Relaxed point defects in LaAgGaTaO6 (P21)

Each is one defect in a periodic cell, named by the atoms that it adds and removes. Nearby atoms may have rearranged, and its site needn't be the most stable one. Unless it was free, the lattice is the bulk crystal's, which may come from another functional.

Zn in place of one Ga atom (Ag8Ga7La8O48Ta8Zn, charge -1), loosely relaxed in r2SCAN:
80
Lattice="0 -11.0286 0 11.0335 0 -0.008 5.4973 -5.5143 7.8602" pbc="T T T"
O 6.545 -11.015 -0.001
O 4.486 -8.223 0.004
O 9.984 -8.203 0.003
O 6.544 -5.599 -0.004
O 4.472 -2.702 0.009
O 10.014 -2.674 0.087
O 2.874 -9.714 1.554
O 8.405 -9.709 1.573
O 2.661 -6.964 1.575
O 8.172 -6.976 1.613
O 2.879 -4.193 1.585
O 8.396 -4.196 1.571
O 2.648 -1.469 1.608
O 8.16 -1.458 1.61
Ga 1.394 -11.002 1.973
Ga 6.908 -10.999 1.967
Ga 1.397 -5.49 1.973
Ga 6.909 -5.492 1.965
O 5.689 -3.914 2.049
O 5.318 -12.18 2.119
O 5.7 -9.42 2.082
O 11.211 -9.421 2.051
Ta 4.123 -8.244 2.107
Ta 9.645 -8.241 2.111
O 5.324 -6.668 2.137
O 10.848 -6.673 2.111
O 11.216 -3.918 2.096
Ta 4.126 -2.728 2.112
Ta 9.655 -2.724 2.11
O 10.839 -12.167 2.155
Ag 12.357 -13.781 3.934
Ag 4.185 -10.967 3.919
O 7.284 -11.003 3.86
Ag 9.701 -11.004 3.92
O 12.793 -10.991 3.862
O 3.653 -8.339 3.905
Ag 12.334 -8.27 3.943
Ag 4.186 -5.523 3.936
O 7.281 -5.452 3.86
Ag 9.708 -5.475 3.902
O 12.802 -5.499 3.863
Ag 6.845 -2.758 3.913
Ag 6.809 -8.278 3.95
O 9.261 -8.323 3.967
O 3.756 -2.814 3.97
O 9.253 -2.81 3.979
O 5.669 -12.616 5.738
O 11.149 -12.581 5.735
Ta 6.897 -11.067 5.71
Ta 12.407 -11.06 5.714
O 5.708 -7.055 5.744
O 11.141 -7.05 5.74
Ta 6.898 -5.541 5.71
Ta 12.409 -5.538 5.715
O 5.393 -9.881 5.805
O 10.889 -9.811 5.793
Zn 4.087 -8.296 5.827
O 5.372 -4.308 5.805
O 10.89 -4.291 5.79
Ga 4.11 -13.815 5.864
Ga 9.622 -13.813 5.865
Ga 9.622 -8.296 5.863
O 13.849 -12.364 6.222
O 8.349 -6.832 6.236
O 8.185 -15.132 6.286
O 13.692 -15.123 6.252
O 8.337 -12.364 6.265
O 13.643 -9.674 6.324
O 8.183 -9.625 6.259
O 13.786 -6.8 6.304
La 6.864 -13.801 7.837
La 12.383 -13.799 7.837
La 15.173 -11.033 7.817
La 6.845 -8.283 7.819
La 12.394 -8.281 7.829
La 15.175 -5.562 7.835
La 9.654 -5.537 7.84
O 6.549 -11.055 7.856
La 9.655 -11.055 7.852
O 6.548 -5.556 7.856

Zn in place of one Ga atom (Ag8Ga7La8O48Ta8Zn, charge +1), loosely relaxed in r2SCAN:
80
Lattice="0 -11.0286 0 11.0335 0 -0.008 5.4973 -5.5143 7.8602" pbc="T T T"
La 6.904 -8.218 0.036
O 9.944 -8.21 0.014
La 6.86 -2.806 0.015
La 4.109 -11.017 0.069
La 9.749 -10.867 0.142
O 2.693 -6.905 1.524
O 2.823 -9.671 1.598
O 8.208 -6.917 1.649
O 2.817 -4.156 1.556
O 8.367 -4.141 1.553
O 2.654 -1.454 1.63
O 8.329 -9.628 1.653
O 8.145 -1.421 1.668
O 11.078 -3.866 1.769
Ga 1.383 -5.456 1.931
Ga 1.396 -11.008 1.995
Ga 6.874 -10.994 1.986
O 11.138 -9.475 1.994
Ga 6.898 -5.476 1.974
O 5.623 -3.967 2.01
O 5.331 -12.227 2.097
O 5.609 -9.486 2.105
Ta 4.109 -8.202 2.073
Ta 9.647 -8.191 2.15
O 5.394 -6.719 2.083
O 10.884 -6.669 2.116
Ta 4.1 -2.743 2.124
O 10.841 -12.197 2.197
Ta 9.564 -2.671 2.193
Ag 9.64 -5.498 3.823
O 12.706 -5.354 3.848
Ag 4.176 -11.047 3.916
O 7.26 -10.99 3.871
O 12.805 -10.986 3.865
Ag 6.871 -8.318 3.892
Ag 12.283 -8.345 3.883
O 3.533 -8.041 3.851
O 7.256 -5.356 3.854
Ag 6.78 -2.775 3.919
Ag 12.332 -2.712 3.85
Ag 9.689 -10.979 3.951
O 9.354 -8.273 4.01
Ag 4.143 -5.53 3.976
O 3.746 -2.854 3.975
O 9.247 -2.846 4.01
Zn 4.209 -8.45 5.543
O 5.683 -12.657 5.72
O 11.181 -12.658 5.725
Ta 6.909 -11.085 5.724
Ta 12.414 -11.078 5.722
O 5.881 -7.163 5.676
Ta 6.92 -5.535 5.707
Ta 12.263 -5.411 5.705
O 10.758 -4.362 5.726
O 10.86 -9.866 5.812
O 11.467 -7.176 5.766
O 5.343 -4.369 5.848
Ga 4.113 -13.837 5.862
Ga 9.588 -13.775 5.902
O 5.366 -9.937 5.862
Ga 9.659 -8.297 5.892
O 13.837 -12.42 6.223
O 8.156 -9.6 6.247
O 8.489 -6.748 6.191
O 13.714 -15.243 6.272
O 8.158 -15.089 6.311
O 8.365 -12.336 6.26
O 13.661 -9.708 6.288
O 14.377 -7.244 6.881
La 6.854 -13.75 7.848
O 6.552 -11.126 7.825
O 12.071 -11.125 7.844
La 15.166 -11.032 7.819
La 6.874 -8.227 7.764
O 9.936 -8.212 7.847
O 15.333 -7.937 7.813
O 12.07 -5.541 7.803
O 9.998 -13.782 7.856
La 9.658 -11.014 7.855
O 6.6 -5.622 7.854

Zn in place of one Ga atom (Ag8Ga7La8O48Ta8Zn, charge +3), loosely relaxed in r2SCAN:
80
Lattice="0 -11.0286 0 11.0335 0 -0.008 5.4973 -5.5143 7.8602" pbc="T T T"
O 6.594 -11.032 0.02
O 4.475 -8.203 0.04
La 4.224 -5.501 0.041
O 6.596 -5.516 0.041
La 6.943 -2.788 0.028
La 9.678 -11.059 0.054
La 1.352 -8.394 0.074
La 9.608 -5.572 0.064
La 1.406 -2.757 0.058
O 4.492 -2.753 0.076
O 10.066 -2.753 0.129
O 2.661 -6.916 1.47
O 2.896 -9.707 1.622
O 8.454 -9.722 1.626
O 8.195 -6.99 1.627
O 2.862 -4.202 1.65
O 8.388 -4.191 1.65
O 2.697 -1.437 1.633
O 8.206 -1.458 1.664
O 5.816 -9.366 1.921
Ga 1.401 -11.033 2.003
Ga 6.936 -11.01 1.993
Ta 4.192 -8.269 1.983
O 10.935 -6.714 1.984
Ga 6.93 -5.511 2.042
O 11.226 -9.452 2.106
Ta 9.646 -8.247 2.133
Ga 12.471 -5.516 2.1
Ta 4.151 -2.759 2.105
O 5.349 -12.176 2.157
O 10.893 -12.215 2.171
O 5.314 -6.667 2.198
O 5.672 -3.952 2.158
O 11.223 -3.988 2.216
Ta 9.678 -2.757 2.173
Ag 3.986 -11.346 3.927
Ag 9.736 -10.997 3.916
O 12.832 -10.961 3.907
O 7.196 -10.846 3.899
O 3.379 -8.104 3.923
O 12.888 -5.654 3.93
O 7.351 -5.531 3.905
Ag 9.754 -5.507 3.914
Ag 6.852 -13.801 3.951
O 9.229 -13.79 4.025
Ag 12.346 -13.813 3.991
O 3.724 -13.634 4
O 4.381 -9.161 3.967
Ag 6.745 -8.376 3.969
Ag 12.177 -8.362 4.017
O 9.257 -8.27 3.983
Ag 4.225 -5.553 4.025
O 5.532 -12.381 5.674
O 5.755 -7.187 5.689
Ta 6.944 -5.566 5.739
O 5.431 -4.282 5.721
O 11.104 -12.519 5.808
Ta 7.066 -11.176 5.762
Ta 12.418 -11.058 5.789
O 10.949 -9.761 5.81
O 11.113 -7.027 5.799
Ta 12.433 -5.563 5.773
O 10.96 -4.256 5.818
Ga 9.666 -13.861 5.862
Ga 4.129 -13.822 5.896
Ga 9.621 -8.293 5.882
Zn 15.111 -8.207 6.038
O 13.748 -15.155 6.224
O 8.222 -9.63 6.233
O 8.224 -15.164 6.307
O 8.321 -12.424 6.306
O 13.81 -12.393 6.275
O 13.783 -9.695 6.295
O 8.351 -6.861 6.309
O 13.79 -6.82 6.402
O 6.357 -10.697 7.549
La 12.444 -13.845 7.811
O 15.498 -13.789 7.851
La 9.694 -5.573 7.854
O 6.541 -5.529 7.856

Zn in place of one Ga atom (Ag8Ga7La8O48Ta8Zn, charge +2, atomic moments summing to 0.9 μB), loosely relaxed in r2SCAN:
80
Lattice="0 -11.0286 0 11.0335 0 -0.008 5.4973 -5.5143 7.8602" pbc="T T T"
La 9.66 -10.99 0.021
O 6.516 -10.942 0.046
La 6.918 -8.284 0.042
O 6.493 -5.639 0.01
La 9.681 -5.491 0.037
O 10.062 -2.767 0.036
La 6.9 -2.706 0.01
O 4.544 -8.261 0.102
O 2.773 -9.667 1.536
O 2.761 -6.837 1.521
O 8.277 -4.114 1.55
O 8.312 -9.635 1.623
O 8.295 -6.888 1.588
O 2.759 -4.104 1.564
O 2.75 -1.379 1.592
O 8.284 -1.389 1.55
Ga 1.385 -11.043 1.972
Ga 6.952 -11.031 2.007
O 11.089 -9.608 2.045
O 11.054 -6.866 1.978
Ga 6.95 -5.5 2.006
Ga 12.418 -5.468 1.977
O 5.486 -12.363 2.101
O 11.018 -12.371 2.147
Ta 3.957 -8.243 2.072
Ta 9.655 -8.247 2.143
O 5.496 -4.156 2.063
O 11.028 -4.132 2.133
Ta 4.113 -2.747 2.125
Ta 9.644 -2.75 2.124
O 5.594 -9.55 2.374
O 5.591 -6.965 2.391
Ag 12.327 -13.751 3.933
Ag 4.178 -11.093 3.92
O 7.403 -11.145 3.862
Ag 9.76 -11.042 3.871
O 12.837 -10.918 3.887
O 3.399 -8.222 3.891
Ag 4.186 -5.451 3.927
Ag 9.774 -5.521 3.889
O 12.834 -5.47 3.86
O 7.382 -5.384 3.871
Ag 6.809 -2.756 3.9
O 3.721 -13.773 3.977
O 9.224 -13.786 3.979
Ag 6.093 -8.292 3.962
O 9.317 -8.219 3.968
Ag 12.263 -8.554 4.258
O 5.603 -9.638 5.437
O 5.723 -7.02 5.519
O 11.096 -12.529 5.726
Ta 6.99 -11.087 5.695
O 10.971 -9.73 5.689
O 11.186 -7.043 5.698
Ta 12.445 -5.476 5.697
Ta 6.984 -5.448 5.701
O 5.451 -4.222 5.746
O 5.559 -12.432 5.758
Ta 12.45 -11.119 5.778
Ga 9.6 -8.255 5.848
O 10.907 -4.265 5.778
Ga 4.114 -13.796 5.865
Ga 9.631 -13.804 5.861
Zn 15.018 -8.26 5.871
O 13.715 -15.109 6.249
O 8.258 -9.637 6.231
O 8.35 -6.812 6.241
O 8.229 -15.101 6.338
O 8.326 -12.393 6.32
O 13.826 -12.396 6.26
O 13.679 -9.711 6.376
O 13.772 -6.765 6.363
O 15.462 -13.809 7.836
La 6.773 -13.748 7.848
O 6.523 -10.924 7.765
La 9.635 -10.94 7.842
O 9.984 -8.253 7.847
La 6.855 -8.243 7.814
O 6.512 -5.604 7.786
La 9.665 -5.538 7.839
